Relaxed structures: P212121 As2O5(100) on I4/mmm La2O2Te(103)

2 cells of As2O5(100) on 4 of La2O2Te(103), with [010] along [010]; the film is strained by +3.8% and −3.0% in the plane and +0.1% along its normal. The learned potential PET-MAD placed the film on the substrate, for up to three pairs of terminations. DFT then relaxed up to 6 Å on each side of the interface, with the rest of the substrate held and the rest of the film rigid, and the same atoms of each slab alone.

The strained slab of P212121 As2O5(100) alone (64 As and 160 O atoms), relaxed in r2SCAN+rVV10:
224
Lattice="-8.226 0 0 0 -17.9745 0 0 0 33.6" pbc="T T F"
O -2.067 -11.537 7.027
O -2.066 -2.551 7.027
O -7.752 -12.645 7.748
O -7.754 -3.66 7.743
O -4.983 -12.511 7.78
O -4.983 -3.525 7.785
O -7.374 -14.005 8.121
O -7.379 -5.02 8.121
As -3.909 -17.683 8.214
As -1.201 -12.133 8.237
As -3.907 -8.697 8.209
As -1.2 -3.147 8.238
O -5.165 -9.823 8.818
O -5.168 -0.835 8.82
O -1.562 -13.667 8.983
O -1.56 -4.682 8.984
As -4.919 -11.552 9.053
As -4.922 -2.564 9.058
O -4.415 -16.177 9.187
O -2.539 -9.123 9.209
O -4.414 -7.196 9.187
O -2.542 -0.132 9.213
As -0.093 -14.533 9.537
O -0.868 -11.038 9.548
As -0.091 -5.55 9.541
O -0.868 -2.054 9.551
O -7.076 -15.899 9.797
O -3.349 -11.623 9.775
O -7.073 -6.918 9.801
O -3.351 -2.637 9.779
O -1.27 -15.752 10.034
O -1.269 -6.768 10.039
O -6.103 -11.744 10.306
O -6.106 -2.755 10.312
As -5.483 -15.779 10.425
As -5.48 -6.797 10.427
As -2.29 -10.362 10.488
As -2.291 -1.375 10.488
O -5.194 -14.129 10.75
O -7.914 -13.521 10.833
O -5.195 -5.147 10.755
O -7.916 -4.538 10.838
O -1 -9.25 11.307
O -1.003 -0.259 11.304
As -1.292 -16.59 11.537
O -3.671 -9.744 11.489
As -1.29 -7.607 11.541
O -3.673 -0.754 11.486
As -6.349 -12.965 11.599
As -6.35 -3.981 11.6
O -5.415 -16.816 11.761
O -1.976 -11.65 11.766
O -5.417 -7.834 11.763
O -1.975 -2.663 11.764
O -2.897 -16.22 11.946
O -2.894 -7.235 11.951
O -7.371 -11.677 12.423
O -7.369 -2.689 12.422
O -4.894 -12.329 12.488
O -4.897 -3.343 12.489
O -0.105 -16.029 12.564
O -0.101 -7.045 12.568
As -3.94 -17.499 12.749
As -3.94 -8.513 12.751
O -6.604 -14.179 12.925
As -0.765 -11.939 12.872
O -6.603 -5.195 12.926
As -0.764 -2.951 12.871
O -1.063 -13.598 13.166
O -1.062 -4.61 13.168
O -5.179 -9.596 13.527
O -5.179 -0.609 13.527
As -4.913 -11.268 13.806
O -2.538 -8.989 13.78
As -4.913 -2.28 13.806
O -2.538 -0.001 13.78
As -8.024 -14.706 13.875
As -8.024 -5.719 13.875
O -4.272 -16.086 13.964
O -4.272 -7.098 13.964
O -0.822 -10.862 14.156
O -0.822 -1.875 14.156
O -3.312 -11.519 14.296
O -3.312 -2.531 14.296
O -7 -16.006 14.666
O -7 -7.019 14.666
O -1.264 -15.356 14.813
O -1.264 -6.369 14.813
O -6.04 -11.596 14.998
O -6.04 -2.609 14.998
As -2.293 -10.215 15.089
As -2.293 -1.228 15.089
As -5.398 -15.754 15.156
O -7.78 -13.482 15.184
As -5.398 -6.767 15.156
O -7.78 -4.495 15.184
O -5.121 -14.082 15.433
O -5.121 -5.095 15.433
O -1.025 -9.107 15.858
O -1.025 -0.12 15.858
As -1.278 -16.422 16.135
O -3.666 -9.703 16.1
As -1.278 -7.434 16.135
O -3.666 -0.716 16.1
As -6.4 -12.978 16.19
As -6.4 -3.991 16.19
O -1.93 -11.595 16.284
O -1.93 -2.608 16.284
O -5.386 -16.824 16.475
O -5.386 -7.837 16.475
O -2.878 -16.168 16.627
O -2.878 -7.181 16.627
O -7.426 -11.679 16.985
O -7.426 -2.692 16.985
O -4.929 -12.339 17.127
O -4.929 -3.351 17.127
O -0.149 -16.091 17.324
O -0.149 -7.104 17.324
As -3.913 -17.467 17.409
As -3.913 -8.48 17.409
O -6.651 -14.197 17.501
As -0.803 -11.929 17.474
O -6.651 -5.21 17.501
As -0.803 -2.941 17.474
O -1.07 -13.599 17.749
O -1.07 -4.612 17.749
O -5.179 -9.596 18.166
O -5.179 -0.609 18.166
As -4.913 -11.268 18.445
O -2.538 -8.989 18.419
As -4.913 -2.28 18.445
O -2.538 -0.001 18.419
As -8.024 -14.706 18.514
As -8.024 -5.719 18.514
O -4.272 -16.086 18.603
O -4.272 -7.098 18.603
O -0.822 -10.862 18.795
O -0.822 -1.875 18.795
O -3.312 -11.519 18.936
O -3.312 -2.531 18.936
O -7 -16.006 19.305
O -7 -7.019 19.305
O -1.264 -15.356 19.452
O -1.264 -6.369 19.452
O -6.04 -11.596 19.637
O -6.04 -2.609 19.637
As -2.293 -10.215 19.728
As -2.293 -1.228 19.728
As -5.398 -15.754 19.796
O -7.78 -13.482 19.823
As -5.398 -6.767 19.796
O -7.78 -4.495 19.823
O -5.121 -14.082 20.072
O -5.121 -5.095 20.072
O -1.025 -9.107 20.497
O -1.025 -0.12 20.497
As -1.319 -16.428 20.742
O -3.706 -9.681 20.689
As -1.319 -7.441 20.742
O -3.706 -0.694 20.689
As -6.376 -13.001 20.846
As -6.376 -4.013 20.846
O -1.999 -11.541 21.044
O -1.999 -2.554 21.044
O -5.421 -16.819 21.11
O -5.421 -7.832 21.11
O -2.937 -16.156 21.192
O -2.937 -7.169 21.192
O -7.419 -11.716 21.65
O -7.419 -2.729 21.65
O -4.886 -12.316 21.846
O -4.886 -3.328 21.846
O -0.11 -16.127 21.851
O -0.11 -7.14 21.851
As -3.961 -17.445 22.007
As -3.961 -8.458 22.007
O -6.641 -14.214 22.126
As -0.797 -12.079 22.07
O -6.641 -5.227 22.126
As -0.797 -3.092 22.07
O -1.085 -13.723 22.311
O -1.085 -4.736 22.311
O -2.401 -9.011 22.803
O -2.401 -0.023 22.803
O -5.111 -9.628 22.861
O -5.111 -0.641 22.861
As -8.022 -14.839 23.126
As -8.022 -5.852 23.126
As -4.835 -11.282 23.182
As -4.835 -2.295 23.182
O -4.214 -16.221 23.297
O -4.214 -7.234 23.297
O -0.823 -11.219 23.556
O -0.823 -2.232 23.556
O -6.969 -16.103 23.845
O -6.969 -7.115 23.845
O -3.255 -11.395 23.851
O -3.255 -2.408 23.851
O -1.21 -15.52 24.08
As -2.006 -10.032 24.089
O -1.21 -6.533 24.08
As -2.006 -1.045 24.089
O -7.78 -13.586 24.395
O -5.912 -11.668 24.407
O -7.78 -4.599 24.395
O -5.912 -2.681 24.407
As -5.391 -16.037 24.558
As -5.391 -7.05 24.558
O -0.542 -9.181 24.682
O -0.542 -0.194 24.682
O -5.16 -14.306 24.792
O -5.16 -5.318 24.792
As -0.893 -16.61 25.391
As -6.414 -13.169 25.398
As -0.893 -7.623 25.391
As -6.414 -4.182 25.398
O -2.908 -9.504 25.551
O -2.908 -0.516 25.551
O -2.597 -17.105 25.8
O -5.333 -17.013 25.827
O -2.597 -8.118 25.8
O -5.333 -8.025 25.827
O -0.06 -16.015 26.62
O -0.06 -7.027 26.62
